Relaxed crystal structures

Ca3Ni2Sn7 (Cmmm), relaxed in r2SCAN:
{"group": "Cmmm", "cell": {"a": 4.551, "b": 27.598, "c": 4.614}, "sites": [["Ca", "2a", 0, 0, 0], ["Ca", "4j", 0, 0.3161, 0.5], ["Ni", "4i", 0, 0.1287, 0], ["Sn", "2c", 0.5, 0, 0.5], ["Sn", "4i", 0, 0.2183, 0], ["Sn", "4i", 0, 0.4116, 0], ["Sn", "4j", 0, 0.0887, 0.5]]}

Ca3YNi8 (R3m), relaxed in LDA:
{"group": "R3m", "cell": {"a": 4.927, "c": 24.125}, "sites": [["Ca", "3a", 0, 0, 0], ["Ca", "3a", 0, 0, 0.1236], ["Ca", "3a", 0, 0, 0.4954], ["Y", "3a", 0, 0, 0.6219], ["Ni", "3a", 0, 0, 0.3102], ["Ni", "3a", 0, 0, 0.8102], ["Ni", "9b", 0.1655, 0.8345, 0.8945], ["Ni", "9b", 0.1679, 0.8321, 0.3925]]}

MgNi2Sn (P63/mmc), no spin, relaxed in r2SCAN:
{"group": "P6_3/mmc", "cell": {"a": 4.236, "c": 7.885}, "sites": [["Mg", "2c", "1/3", "2/3", 0.25], ["Ni", "4f", "1/3", "2/3", 0.5862], ["Sn", "2a", 0, 0, 0]]}
